Relaxed crystal structures

NiZn2Ga2 (Pn-3m), relaxed in r2SCAN:
{"group": "Pn-3m", "origin": 1, "cell": {"a": 5.48}, "sites": [["Ni", "2a", 0, 0, 0], ["Ga", "4b", 0.25, 0.25, 0.25], ["Zn", "4c", 0.75, 0.75, 0.75]]}

NiZn2Ga2 (Fmmm), relaxed in r2SCAN:
{"group": "Fmmm", "cell": {"a": 7.833, "b": 7.679, "c": 5.483}, "sites": [["Ni", "4a", 0, 0, 0], ["Ga", "8c", 0, 0.25, 0.25], ["Zn", "8d", 0.25, 0, 0.25]]}

MgNiGa2 (Fm-3m), relaxed in r2SCAN:
{"group": "Fm-3m", "cell": {"a": 6.134}, "sites": [["Ni", "4a", 0, 0, 0], ["Mg", "4b", 0.5, 0.5, 0.5], ["Ga", "8c", 0.25, 0.25, 0.25]]}

Li3NiGa2 (P-3m1), relaxed in r2SCAN:
{"group": "P-3m1", "cell": {"a": 4.122, "c": 5.41}, "sites": [["Ni", "1a", 0, 0, 0], ["Li", "1b", 0, 0, 0.5], ["Ga", "2d", "1/3", "2/3", 0.1475], ["Li", "2d", "1/3", "2/3", 0.678]]}

Li3NiGa2 (I41/amd), relaxed in r2SCAN:
{"group": "I4_1/amd", "origin": 1, "cell": {"a": 4.142, "c": 18.388}, "sites": [["Ni", "4a", 0, 0, 0], ["Ga", "8e", 0, 0, 0.3249], ["Li", "4b", 0, 0, 0.5], ["Li", "8e", 0, 0, 0.1658]]}

Li3NiGa2 (P3m1), relaxed in r2SCAN:
{"group": "P3m1", "cell": {"a": 4.22, "c": 5.031}, "sites": [["Ni", "1a", 0, 0, 0], ["Ga", "1a", 0, 0, 0.4946], ["Ga", "1b", "1/3", "2/3", 0.1546], ["Li", "1b", "1/3", "2/3", 0.6788], ["Li", "1c", "2/3", "1/3", 0.2927], ["Li", "1c", "2/3", "1/3", 0.8187]]}

MnNiGa2 (I4/mmm), relaxed in r2SCAN:
{"group": "I4/mmm", "cell": {"a": 3.926, "c": 6.784}, "sites": [["Mn", "2a", 0, 0, 0], ["Ni", "2b", 0, 0, 0.5], ["Ga", "4d", 0, 0.5, 0.25]]}

Li2NiGa2 (R3m), relaxed in r2SCAN:
{"group": "R3m", "cell": {"a": 4.174, "c": 12.838}, "sites": [["Ni", "3a", 0, 0, 0], ["Li", "3a", 0, 0, 0.1927], ["Ga", "3a", 0, 0, 0.3839], ["Li", "3a", 0, 0, 0.6014], ["Ga", "3a", 0, 0, 0.8052]]}

Li3NiGa2 (P3m1), relaxed in r2SCAN:
{"group": "P3m1", "cell": {"a": 4.167, "c": 10.474}, "sites": [["Ni", "1a", 0, 0, 0], ["Ga", "1b", "1/3", "2/3", 0.0741], ["Li", "1c", "2/3", "1/3", 0.1597], ["Li", "1a", 0, 0, 0.2575], ["Li", "1b", "1/3", "2/3", 0.3481], ["Ga", "1c", "2/3", "1/3", 0.4273], ["Ni", "1a", 0, 0, 0.522], ["Ga", "1b", "1/3", "2/3", 0.5887], ["Li", "1c", "2/3", "1/3", 0.6663], ["Ga", "1a", 0, 0, 0.7637], ["Li", "1b", "1/3", "2/3", 0.8431], ["Li", "1c", "2/3", "1/3", 0.9241]]}
